Computed properties of MnFe3B4 (C2/c)

MnFe3B4 was modelled from MnFe3B4 (Pmm2; itself a constructed crystal) by rearranging the Mn and Fe atoms into a pattern of space group C2/c.

Method
Our DFT code relaxed the cell in r2SCAN, with our DFT code's soft PAW datasets, plane waves to 500 eV, Gaussian smearing of 0.1 eV. That geometry also served for the hybrid HSE06 (our DFT code). A copy was also relaxed with PBEsol (our DFT code).

Computing times, on virtual CPUs of a shared AMD EPYC server
Method | k-points | One run
r2SCAN (our DFT code) | 7×7×7 | 2.4 min on 2 CPUs
r2SCAN (VASP) | 7×7×7 | not given
PBEsol (our DFT code) | 7×7×7 | 3 min on 1 CPU
MS-B86bl (VASP) | 7×7×7 | not given
r2SCAN (our DFT code, second run) | 7×7×7 | 1.8 min on 2 CPUs
HSE06 (our DFT code) | 7×7×7 | 2.2 min on 16 CPUs
HISS (our DFT code) | 7×7×7 | 2.5 min on 16 CPUs
PBEsol+DMFT (w2dynamics) | 8×8×8 | not given
One run is the wall time to compute the 16-atom cell from scratch, at fixed geometry with those k-points, plus any analysis of its bands, orbitals and charges, which differs between methods. DMFT's k-points and times are for primitive cells, which can have fewer atoms, and one run covers its bands and all the iterations of its loop.

r2SCAN tends to overstate a metal's moments. The formation energy's elemental references include antiferromagnetic fcc Mn. HSE06 tends to make a metal's bands too wide and its moments too large, so a GGA is often nearer to measurement. The density of states is a broadened average over interpolated bands, and can be 20% or more from the value at the Fermi level itself. The spins were started parallel, and another order may lie lower.

Structure
Monoclinic, C2/c (No. 15), with a = 5.854 Å, b = 15.231 Å, c = 4.141 Å, β = 134.9°
B 4e (0, 0.3416, 1/4), 4e (0, 0.1583, 3/4), 8f (0.251, 0.4081, 0.252)
Mn 4e (0, 0.6978, 1/4)
Fe 4e (0, 0.1974, 1/4), 8f (0.251, 0.0514, 0.251)

Properties
Formation energy (eV/atom): r2SCAN gives −0.324, PBEsol gives −0.486
Spin moment per atom (μB): r2SCAN gives 1.03, HSE06 gives 1.21, PBEsol gives 0.65
Volume per atom (Å³): r2SCAN gives 8.17, PBEsol gives 7.81
Density of states within 0.4 eV of E_F (states/eV per atom): r2SCAN gives 0.44, HSE06 gives 0.25, PBEsol gives 0.66

It has no band gap in r2SCAN, and the states at the Fermi level are mainly Fe d. It has none in HSE06 or HISS either. Dynamical mean-field theory (PBEsol+DMFT in w2dynamics; U = 6.6 eV and J = 0.82 eV on Fe d; U = 6 eV and J = 0.76 eV on Mn d) describes the paramagnet at 600 K. Such results depend on U and J. The paramagnet is a bad metal, in which d electrons of Mn scatter too strongly to form quasiparticles, so it has no mass enhancement. It has unscreened d moments of up to 1.5 μB.

Stability
At 0 K, the machine-learned potential MACE-MPA-0 finds no imaginary vibration in a supercell of 64 atoms. In r2SCAN another ordering, of space group C2/m, lies 7 meV/atom lower.